Relaxed structures: monolayer ZrSe3 on Al(111)

The learned potential PET-MAD placed the sheet on the contact. DFT then relaxed the sheet and the contact's outer planes.

The sheet on a slab of the contact (Al48Se24Zr8), relaxed in r2SCAN+rVV10:
80
Lattice="0 5.4483 0 -15.0443 0 0 0 0 29.9083" pbc="T T F"
Al -10.03 0 7.052
Al -5.015 0 7.052
Al 0 0 7.052
Al -12.537 1.362 7.052
Al -7.522 1.362 7.052
Al -2.507 1.362 7.052
Al -10.03 2.724 7.052
Al -5.015 2.724 7.052
Al 0 2.724 7.052
Al -12.537 4.086 7.052
Al -7.522 4.086 7.052
Al -2.507 4.086 7.052
Al -13.373 0 9.368
Al -8.358 0 9.368
Al -3.343 0 9.368
Al -10.865 1.362 9.368
Al -5.851 1.362 9.368
Al -0.836 1.362 9.368
Al -13.373 2.724 9.368
Al -8.358 2.724 9.368
Al -3.343 2.724 9.368
Al -10.865 4.086 9.368
Al -5.851 4.086 9.368
Al -0.836 4.086 9.368
Al -11.701 0 11.656
Al -6.686 0 11.656
Al -1.672 0 11.656
Al -14.209 1.362 11.656
Al -9.194 1.362 11.656
Al -4.179 1.362 11.656
Al -11.701 2.724 11.656
Al -6.686 2.724 11.656
Al -1.672 2.724 11.656
Al -14.209 4.086 11.656
Al -9.194 4.086 11.656
Al -4.179 4.086 11.656
Al -10.033 0.059 13.877
Al -2.511 1.3 13.877
Al -10.036 2.778 13.877
Al -2.514 4.029 13.877
Al -12.534 1.459 14.087
Al -7.545 1.454 14.077
Al -4.998 2.63 14.093
Al -0.03 2.636 14.077
Al -12.521 4.18 14.093
Al -7.552 4.173 14.076
Al -5.012 5.351 14.087
Al -0.023 5.356 14.076
Se -11.924 1.912 16.695
Se -8.038 1.887 16.688
Se -4.355 2.167 16.667
Se -0.556 2.19 16.665
Se -11.877 4.638 16.666
Se -8.078 4.615 16.665
Se -4.402 4.893 16.695
Se -0.516 4.918 16.688
Zr -9.979 3.268 18.176
Zr -13.739 3.416 18.25
Zr -6.217 3.389 18.25
Zr -2.457 3.536 18.176
Se -9.976 0.6 19.218
Se -2.454 0.756 19.218
Se -13.738 0.685 19.258
Se -6.215 0.67 19.258
Se -11.834 3.365 20.202
Se -8.121 3.358 20.202
Se -4.312 3.437 20.203
Se -0.599 3.444 20.202
Zr -8.1 0.648 21.206
Zr -11.852 0.653 21.207
Zr -4.33 0.7 21.207
Zr -0.578 0.705 21.207
Se -9.975 1.827 22.827
Se -13.725 1.854 22.833
Se -6.227 1.85 22.831
Se -2.455 1.878 22.845
Se -13.749 4.948 22.826
Se -9.977 4.92 22.841
Se -6.202 4.944 22.829
Se -2.452 4.971 22.824

The sheet on a slab of the contact (Al60Se24Zr8), relaxed in r2SCAN+rVV10:
92
Lattice="0 5.4483 0 -15.0443 0 0 0 0 32.2339" pbc="T T F"
Al -11.701 0 6.986
Al -6.686 0 6.986
Al -1.672 0 6.986
Al -14.209 1.362 6.986
Al -9.194 1.362 6.986
Al -4.179 1.362 6.986
Al -11.701 2.724 6.986
Al -6.686 2.724 6.986
Al -1.672 2.724 6.986
Al -14.209 4.086 6.986
Al -9.194 4.086 6.986
Al -4.179 4.086 6.986
Al -10.03 0 9.334
Al -5.015 0 9.334
Al 0 0 9.334
Al -12.537 1.362 9.334
Al -7.522 1.362 9.334
Al -2.507 1.362 9.334
Al -10.03 2.724 9.334
Al -5.015 2.724 9.334
Al 0 2.724 9.334
Al -12.537 4.086 9.334
Al -7.522 4.086 9.334
Al -2.507 4.086 9.334
Al -13.373 0 11.652
Al -8.358 0 11.652
Al -3.343 0 11.652
Al -10.865 1.362 11.652
Al -5.851 1.362 11.652
Al -0.836 1.362 11.652
Al -13.373 2.724 11.652
Al -8.358 2.724 11.652
Al -3.343 2.724 11.652
Al -10.865 4.086 11.652
Al -5.851 4.086 11.652
Al -0.836 4.086 11.652
Al -11.701 0 13.979
Al -6.686 0 13.979
Al -1.672 0 13.979
Al -14.209 1.362 13.979
Al -9.194 1.362 13.979
Al -4.179 1.362 13.979
Al -11.701 2.724 13.979
Al -6.686 2.724 13.979
Al -1.672 2.724 13.979
Al -14.209 4.086 13.979
Al -9.194 4.086 13.979
Al -4.179 4.086 13.979
Al -0.008 0.048 16.23
Al -7.53 1.311 16.23
Al -0.005 2.776 16.228
Al -7.527 4.031 16.228
Al -12.564 1.449 16.415
Al -2.504 1.451 16.43
Al -10.034 2.629 16.425
Al -5.037 2.632 16.412
Al -12.56 4.177 16.412
Al -2.512 4.18 16.425
Al -10.026 5.358 16.43
Al -5.042 5.361 16.416
Se -13.1 1.89 19.023
Se -1.855 1.908 19.022
Se -5.538 2.185 19.047
Se -13.06 4.617 19.047
Se -9.377 4.894 19.022
Se -5.578 4.912 19.023
Se -9.421 2.165 19.052
Se -1.899 4.638 19.052
Zr -14.999 0.543 20.532
Zr -7.477 0.81 20.532
Zr -11.238 0.665 20.603
Zr -3.716 0.688 20.602
Se -14.997 3.322 21.575
Se -11.236 3.394 21.616
Se -3.714 3.407 21.616
Se -7.475 3.478 21.576
Se -13.142 0.633 22.561
Se -1.811 0.64 22.561
Se -9.333 0.711 22.561
Se -5.62 0.718 22.561
Zr -13.121 3.37 23.566
Zr -9.351 3.423 23.566
Zr -5.599 3.428 23.566
Zr -1.829 3.375 23.565
Se -14.998 2.193 25.2
Se -11.222 2.218 25.189
Se -7.473 2.244 25.181
Se -3.727 2.222 25.185
Se -14.995 4.552 25.183
Se -11.249 4.574 25.188
Se -7.476 4.603 25.202
Se -3.7 4.578 25.191
